Relaxed structures from a DFT study of HI adsorbed on bare RuAl(110)

They can include metastable forms and reference structures, such as a clean host or a free molecule. Learned potentials proposed many of the starting structures, and made any amorphous part.

A slab (Al32HIRu32), relaxed in r2SCAN+rVV10 with the first 32 atoms held:
66
Lattice="11.9071 0 0 -5.9535 8.4196 0 0 0 23" pbc="T T F"
Al 1.488 0 5
Al 4.465 0 5
Al 7.442 0 5
Al 10.419 0 5
Ru 0 2.105 5
Ru 2.977 2.105 5
Ru 5.954 2.105 5
Ru 8.93 2.105 5
Al -1.488 4.21 5
Al 1.488 4.21 5
Al 4.465 4.21 5
Al 7.442 4.21 5
Ru -2.977 6.315 5
Ru 0 6.315 5
Ru 2.977 6.315 5
Ru 5.954 6.315 5
Ru 0 0 7.105
Ru 2.977 0 7.105
Ru 5.954 0 7.105
Ru 8.93 0 7.105
Al -1.488 2.105 7.105
Al 1.488 2.105 7.105
Al 4.465 2.105 7.105
Al 7.442 2.105 7.105
Ru -2.977 4.21 7.105
Ru 0 4.21 7.105
Ru 2.977 4.21 7.105
Ru 5.954 4.21 7.105
Al -4.465 6.315 7.105
Al -1.488 6.315 7.105
Al 1.488 6.315 7.105
Al 4.465 6.315 7.105
Al 1.482 0 9.21
Al 4.472 0 9.191
Al 7.436 0.001 9.189
Al 10.425 0 9.214
Ru 0 2.097 9.197
Ru 2.982 2.101 9.188
Ru 5.953 2.108 9.191
Ru 8.925 2.101 9.189
Al -1.491 4.206 9.186
Al 1.493 4.206 9.186
Al 4.461 4.214 9.185
Al 7.445 4.214 9.188
Ru -2.971 6.319 9.19
Ru 0 6.312 9.191
Ru 2.971 6.319 9.188
Ru 5.954 6.322 9.197
Ru 5.957 0 11.294
Ru 8.902 0.004 11.283
Al 1.499 2.102 11.268
Al 4.467 2.105 11.289
Al 7.437 2.115 11.291
Al 10.412 2.104 11.27
Ru -2.974 4.21 11.286
Ru 0.004 4.21 11.274
Ru 2.979 4.21 11.29
Ru 5.946 4.21 11.274
Al -4.459 6.31 11.272
Al -1.482 6.309 11.292
Al 1.488 6.31 11.288
Al 4.454 6.322 11.266
Ru -2.952 8.415 11.277
Ru 0.008 0 11.406
I 11.774 0.002 14.087
H -4.544 8.371 14.653

A slab (Al32HIRu32), relaxed in r2SCAN+rVV10 with the first 32 atoms held:
66
Lattice="11.9071 0 0 -5.9535 8.4196 0 0 0 23" pbc="T T F"
Al 1.488 0 5
Al 4.465 0 5
Al 7.442 0 5
Al 10.419 0 5
Ru 0 2.105 5
Ru 2.977 2.105 5
Ru 5.954 2.105 5
Ru 8.93 2.105 5
Al -1.488 4.21 5
Al 1.488 4.21 5
Al 4.465 4.21 5
Al 7.442 4.21 5
Ru -2.977 6.315 5
Ru 0 6.315 5
Ru 2.977 6.315 5
Ru 5.954 6.315 5
Ru 0 0 7.105
Ru 2.977 0 7.105
Ru 5.954 0 7.105
Ru 8.93 0 7.105
Al -1.488 2.105 7.105
Al 1.488 2.105 7.105
Al 4.465 2.105 7.105
Al 7.442 2.105 7.105
Ru -2.977 4.21 7.105
Ru 0 4.21 7.105
Ru 2.977 4.21 7.105
Ru 5.954 4.21 7.105
Al -4.465 6.315 7.105
Al -1.488 6.315 7.105
Al 1.488 6.315 7.105
Al 4.465 6.315 7.105
Al 4.461 0.003 9.183
Al 7.442 0.003 9.184
Ru -0.002 2.104 9.188
Ru 2.972 2.116 9.192
Ru 5.958 2.11 9.187
Ru 8.933 2.105 9.187
Al -1.483 4.211 9.191
Al 1.486 4.211 9.217
Al 4.467 4.211 9.248
Al 7.438 4.207 9.194
Ru -2.977 6.311 9.189
Ru -0.004 6.318 9.191
Ru 2.972 6.307 9.194
Ru 5.96 6.306 9.189
Al -4.464 8.418 9.184
Al 4.468 8.416 9.182
Al 4.458 2.079 11.248
Al 4.475 6.346 11.246
Ru 0.006 0.008 11.276
Ru 5.948 0.001 11.274
Ru 8.935 0.011 11.272
Al -1.483 2.116 11.282
Al 1.495 2.104 11.274
Al 7.436 2.108 11.289
Ru 0 4.216 11.332
Ru 8.931 4.203 11.269
Al -1.496 6.306 11.285
Al 1.491 6.341 11.271
Al 7.435 6.299 11.293
Ru -2.983 8.412 11.276
Ru 5.949 4.2 11.387
Ru 2.984 4.222 11.458
H 1.485 4.542 12.337
I 4.543 4.237 13.673

A slab (Al32HIRu32), relaxed in rev-vdW-DF2 with the first 32 atoms held:
66
Lattice="11.9714 0 0 -5.9857 8.465 0 0 0 23.1242" pbc="T T F"
Al 1.496 0 5.027
Al 4.489 0 5.027
Al 7.482 0 5.027
Al 10.475 0 5.027
Ru 0 2.116 5.027
Ru 2.993 2.116 5.027
Ru 5.986 2.116 5.027
Ru 8.978 2.116 5.027
Al -1.496 4.233 5.027
Al 1.496 4.233 5.027
Al 4.489 4.233 5.027
Al 7.482 4.233 5.027
Ru -2.993 6.349 5.027
Ru 0 6.349 5.027
Ru 2.993 6.349 5.027
Ru 5.986 6.349 5.027
Ru 0 0 7.143
Ru 2.993 0 7.143
Ru 5.986 0 7.143
Ru 8.978 0 7.143
Al -1.496 2.116 7.143
Al 1.496 2.116 7.143
Al 4.489 2.116 7.143
Al 7.482 2.116 7.143
Ru -2.993 4.233 7.143
Ru 0 4.233 7.143
Ru 2.993 4.233 7.143
Ru 5.986 4.233 7.143
Al -4.489 6.349 7.143
Al -1.496 6.349 7.143
Al 1.496 6.349 7.143
Al 4.489 6.349 7.143
Al 10.476 0.005 9.23
Ru 0.003 2.12 9.249
Ru 2.987 2.115 9.232
Ru 5.992 2.117 9.232
Ru 8.976 2.12 9.249
Al -1.496 4.228 9.23
Ru -2.991 6.338 9.243
Ru 0 6.338 9.243
Ru 2.985 6.346 9.234
Ru 5.992 6.346 9.234
Al -4.487 8.462 9.223
Al -1.496 8.455 9.23
Al 1.493 8.463 9.223
Al 1.515 4.231 9.253
Al 4.489 4.233 9.275
Al 7.465 4.232 9.253
Ru 0.027 0.029 11.323
Ru 8.951 0.033 11.319
Al 4.489 2.044 11.283
Ru -2.989 4.229 11.324
Ru -0.001 4.227 11.323
Al 4.487 6.433 11.284
Ru -3.012 8.439 11.325
Ru 0.02 8.441 11.323
Al -1.495 2.119 11.387
Al 1.534 2.139 11.387
Al 7.445 2.143 11.388
Ru 3.035 4.243 11.426
Ru 5.941 4.243 11.425
Al -1.494 6.34 11.377
Al 1.514 6.327 11.375
Al 7.465 6.325 11.373
I 4.491 4.282 13.761
H 4.487 2.749 14.485

A slab (Al32HIRu32), relaxed in vdW-DF2 with the first 32 atoms held:
66
Lattice="12.2309 0 0 -6.1155 8.6486 0 0 0 23.6256" pbc="T T F"
Al 1.528 0 5.136
Al 4.586 0 5.136
Al 7.644 0 5.136
Al 10.702 0 5.136
Ru 0 2.162 5.136
Ru 3.058 2.162 5.136
Ru 6.116 2.162 5.136
Ru 9.173 2.162 5.136
Al -1.529 4.324 5.136
Al 1.529 4.324 5.136
Al 4.586 4.324 5.136
Al 7.644 4.324 5.136
Ru -3.058 6.487 5.136
Ru 0 6.487 5.136
Ru 3.058 6.487 5.136
Ru 6.116 6.487 5.136
Ru 0 0 7.298
Ru 3.058 0 7.298
Ru 6.116 0 7.298
Ru 9.173 0 7.298
Al -1.528 2.162 7.298
Al 1.529 2.162 7.298
Al 4.586 2.162 7.298
Al 7.644 2.162 7.298
Ru -3.058 4.324 7.298
Ru 0 4.324 7.298
Ru 3.058 4.324 7.298
Ru 6.116 4.324 7.298
Al -4.586 6.487 7.298
Al -1.528 6.487 7.298
Al 1.529 6.487 7.298
Al 4.586 6.487 7.298
Al 1.524 0.003 9.427
Al 4.591 0.004 9.429
Ru -0.005 2.168 9.433
Ru 3.058 2.171 9.443
Ru 6.12 2.169 9.434
Ru 9.173 2.16 9.437
Al -1.536 4.324 9.429
Al 7.652 4.325 9.43
Ru -3.057 6.489 9.437
Ru -0.005 6.48 9.434
Ru 3.058 6.478 9.443
Ru 6.119 6.481 9.433
Al 1.525 8.646 9.428
Al 4.592 8.646 9.428
Al 1.545 4.324 9.461
Al 4.571 4.325 9.458
Ru 0.002 0 11.583
Ru 6.118 0 11.579
Ru 9.176 0.003 11.566
Al 1.52 2.163 11.581
Al 4.593 2.156 11.589
Al 7.648 2.158 11.616
Al 10.702 2.157 11.613
Ru -3.054 4.324 11.585
Ru -0.025 4.326 11.572
Ru 6.139 4.323 11.566
Al -4.585 6.487 11.613
Al -1.531 6.495 11.616
Al 1.522 6.489 11.585
Al 4.594 6.488 11.586
Ru -3.063 8.645 11.566
Ru 3.064 4.324 11.712
I 2.864 4.328 14.618
H 4.407 4.29 15.223

A slab (Al32HIRu32), relaxed in RPBE with the first 32 atoms held:
66
Lattice="12.0857 0 0 -6.0428 8.5458 0 0 0 23.345" pbc="T T F"
Al 1.51 0 5.075
Al 4.532 0 5.075
Al 7.554 0 5.075
Al 10.575 0 5.075
Ru 0 2.137 5.075
Ru 3.022 2.137 5.075
Ru 6.043 2.137 5.075
Ru 9.064 2.137 5.075
Al -1.51 4.273 5.075
Al 1.51 4.273 5.075
Al 4.532 4.273 5.075
Al 7.554 4.273 5.075
Ru -3.022 6.41 5.075
Ru 0 6.41 5.075
Ru 3.022 6.41 5.075
Ru 6.043 6.41 5.075
Ru 0 0 7.212
Ru 3.022 0 7.212
Ru 6.043 0 7.212
Ru 9.064 0 7.212
Al -1.51 2.137 7.212
Al 1.51 2.137 7.212
Al 4.532 2.137 7.212
Al 7.554 2.137 7.212
Ru -3.022 4.273 7.212
Ru 0 4.273 7.212
Ru 3.022 4.273 7.212
Ru 6.043 4.273 7.212
Al -4.532 6.41 7.212
Al -1.51 6.41 7.212
Al 1.51 6.41 7.212
Al 4.532 6.41 7.212
Al 1.512 0.001 9.317
Al 7.552 0 9.316
Al 10.576 0.009 9.325
Ru 0.003 2.144 9.33
Ru 3.017 2.138 9.316
Ru 6.048 2.139 9.316
Ru 9.061 2.143 9.33
Al -1.511 4.272 9.324
Al 1.529 4.274 9.348
Al 7.536 4.275 9.349
Ru -3.021 6.402 9.325
Ru 0 6.402 9.325
Ru 3.016 6.409 9.318
Ru 6.048 6.409 9.318
Al -1.511 8.538 9.325
Al 4.532 4.275 9.367
Ru 0.028 0.029 11.439
Ru 9.036 0.033 11.436
Al 4.533 2.07 11.38
Ru -3.013 4.272 11.442
Ru -0.006 4.271 11.44
Al 4.529 6.492 11.38
Ru -3.043 8.525 11.439
Ru 0.023 8.525 11.438
Al -1.51 2.137 11.467
Al 1.542 2.166 11.467
Al 7.521 2.17 11.468
Ru 3.07 4.284 11.543
Ru 5.993 4.285 11.542
Al -1.509 6.408 11.459
Al 1.528 6.386 11.457
Al 7.538 6.384 11.456
I 4.534 4.362 13.929
H 4.527 2.871 14.721

A slab (Al32HIRu32), relaxed in rev-vdW-DF2 with the first 32 atoms held:
66
Lattice="11.9714 0 0 -5.9857 8.465 0 0 0 23.1242" pbc="T T F"
Al 1.496 0 5.027
Al 4.489 0 5.027
Al 7.482 0 5.027
Al 10.475 0 5.027
Ru 0 2.116 5.027
Ru 2.993 2.116 5.027
Ru 5.986 2.116 5.027
Ru 8.978 2.116 5.027
Al -1.496 4.233 5.027
Al 1.496 4.233 5.027
Al 4.489 4.233 5.027
Al 7.482 4.233 5.027
Ru -2.993 6.349 5.027
Ru 0 6.349 5.027
Ru 2.993 6.349 5.027
Ru 5.986 6.349 5.027
Ru 0 0 7.143
Ru 2.993 0 7.143
Ru 5.986 0 7.143
Ru 8.978 0 7.143
Al -1.496 2.116 7.143
Al 1.496 2.116 7.143
Al 4.489 2.116 7.143
Al 7.482 2.116 7.143
Ru -2.993 4.233 7.143
Ru 0 4.233 7.143
Ru 2.993 4.233 7.143
Ru 5.986 4.233 7.143
Al -4.489 6.349 7.143
Al -1.496 6.349 7.143
Al 1.496 6.349 7.143
Al 4.489 6.349 7.143
Al 1.486 0.002 9.234
Al 7.493 0.004 9.235
Ru 0.004 2.114 9.236
Ru 2.994 2.107 9.238
Ru 5.983 2.111 9.238
Ru 8.976 2.116 9.235
Al -1.494 4.236 9.228
Al 1.506 4.235 9.225
Al 4.487 4.23 9.248
Al 7.473 4.236 9.225
Ru -2.993 6.353 9.244
Ru 0.001 6.356 9.245
Ru 2.989 6.361 9.238
Ru 5.989 6.359 9.238
Al -1.496 8.463 9.232
Al 10.475 0.012 9.294
Al -1.493 2.169 11.325
Ru 0.029 4.243 11.313
Ru 8.955 4.242 11.309
Al 4.486 6.358 11.291
Ru -3.013 8.46 11.317
Ru 0.02 8.462 11.317
Ru 0.008 0.016 11.434
Ru 8.973 0.027 11.436
Al 1.493 2.118 11.367
Al 4.487 2.086 11.353
Al 7.484 2.123 11.367
Ru 2.99 4.225 11.375
Ru 5.984 4.227 11.371
Al -1.494 6.349 11.386
Al 7.465 6.35 11.379
Al 1.516 6.356 11.379
H 4.488 4.657 12.336
I 4.49 8.27 13.696

A slab (Al32HIRu32), relaxed in vdW-DF2 with the first 32 atoms held:
66
Lattice="12.2309 0 0 -6.1155 8.6486 0 0 0 23.6256" pbc="T T F"
Al 1.528 0 5.136
Al 4.586 0 5.136
Al 7.644 0 5.136
Al 10.702 0 5.136
Ru 0 2.162 5.136
Ru 3.058 2.162 5.136
Ru 6.116 2.162 5.136
Ru 9.173 2.162 5.136
Al -1.529 4.324 5.136
Al 1.529 4.324 5.136
Al 4.586 4.324 5.136
Al 7.644 4.324 5.136
Ru -3.058 6.487 5.136
Ru 0 6.487 5.136
Ru 3.058 6.487 5.136
Ru 6.116 6.487 5.136
Ru 0 0 7.298
Ru 3.058 0 7.298
Ru 6.116 0 7.298
Ru 9.173 0 7.298
Al -1.528 2.162 7.298
Al 1.529 2.162 7.298
Al 4.586 2.162 7.298
Al 7.644 2.162 7.298
Ru -3.058 4.324 7.298
Ru 0 4.324 7.298
Ru 3.058 4.324 7.298
Ru 6.116 4.324 7.298
Al -4.586 6.487 7.298
Al -1.528 6.487 7.298
Al 1.529 6.487 7.298
Al 4.586 6.487 7.298
Al 1.515 0.002 9.439
Al 7.659 0.004 9.44
Ru 0.005 2.156 9.431
Ru 3.058 2.154 9.435
Ru 6.114 2.157 9.434
Ru 9.169 2.158 9.43
Al -1.526 4.328 9.428
Al 1.538 4.327 9.425
Al 4.584 4.32 9.446
Al 7.635 4.327 9.425
Ru -3.058 6.492 9.44
Ru 0.002 6.494 9.441
Ru 3.054 6.499 9.436
Ru 6.118 6.497 9.435
Al -1.529 8.647 9.43
Al 10.702 0.014 9.498
Al -1.527 2.233 11.549
Al 4.583 6.499 11.509
Al 4.585 2.122 11.591
Al 1.525 2.159 11.606
Al 7.647 2.163 11.606
Ru 0.035 4.337 11.562
Ru 3.055 4.31 11.627
Ru 6.114 4.313 11.625
Ru 9.143 4.337 11.559
Al -1.526 6.482 11.63
Al 1.553 6.498 11.619
Al 7.623 6.493 11.618
Ru -3.075 8.641 11.567
Ru 0.018 8.642 11.567
Ru -0.006 0.018 11.694
Ru 9.181 0.028 11.697
H 4.586 4.862 12.556
I 4.588 8.473 14.117

A slab (Al32HIRu32), relaxed in RPBE with the first 32 atoms held:
66
Lattice="12.0857 0 0 -6.0428 8.5458 0 0 0 23.345" pbc="T T F"
Al 1.51 0 5.075
Al 4.532 0 5.075
Al 7.554 0 5.075
Al 10.575 0 5.075
Ru 0 2.137 5.075
Ru 3.022 2.137 5.075
Ru 6.043 2.137 5.075
Ru 9.064 2.137 5.075
Al -1.51 4.273 5.075
Al 1.51 4.273 5.075
Al 4.532 4.273 5.075
Al 7.554 4.273 5.075
Ru -3.022 6.41 5.075
Ru 0 6.41 5.075
Ru 3.022 6.41 5.075
Ru 6.043 6.41 5.075
Ru 0 0 7.212
Ru 3.022 0 7.212
Ru 6.043 0 7.212
Ru 9.064 0 7.212
Al -1.51 2.137 7.212
Al 1.51 2.137 7.212
Al 4.532 2.137 7.212
Al 7.554 2.137 7.212
Ru -3.022 4.273 7.212
Ru 0 4.273 7.212
Ru 3.022 4.273 7.212
Ru 6.043 4.273 7.212
Al -4.532 6.41 7.212
Al -1.51 6.41 7.212
Al 1.51 6.41 7.212
Al 4.532 6.41 7.212
Al 1.5 0 9.329
Al 7.565 0.003 9.329
Ru 0.004 2.134 9.318
Ru 3.022 2.126 9.319
Ru 6.04 2.129 9.319
Ru 9.062 2.135 9.318
Al -1.508 4.276 9.324
Al 1.519 4.276 9.319
Al 4.529 4.269 9.342
Al 7.546 4.276 9.319
Ru -3.021 6.413 9.324
Ru 0.002 6.416 9.325
Ru 3.02 6.42 9.324
Ru 6.043 6.418 9.323
Al -1.511 8.543 9.325
Al 10.575 0.011 9.389
Al 1.508 2.134 11.448
Al 4.53 2.11 11.437
Al 7.555 2.138 11.447
Al -1.507 2.184 11.414
Ru 0.029 4.28 11.43
Ru 9.04 4.279 11.427
Al 4.528 6.413 11.396
Ru -3.038 8.542 11.433
Ru 0.017 8.544 11.433
Ru 3.016 4.265 11.49
Ru 6.044 4.268 11.488
Al -1.508 6.407 11.465
Al 1.526 6.418 11.459
Al 7.541 6.412 11.458
Ru 0.005 0.012 11.552
Ru 9.061 0.022 11.555
H 4.53 4.673 12.434
I 4.533 8.413 13.841
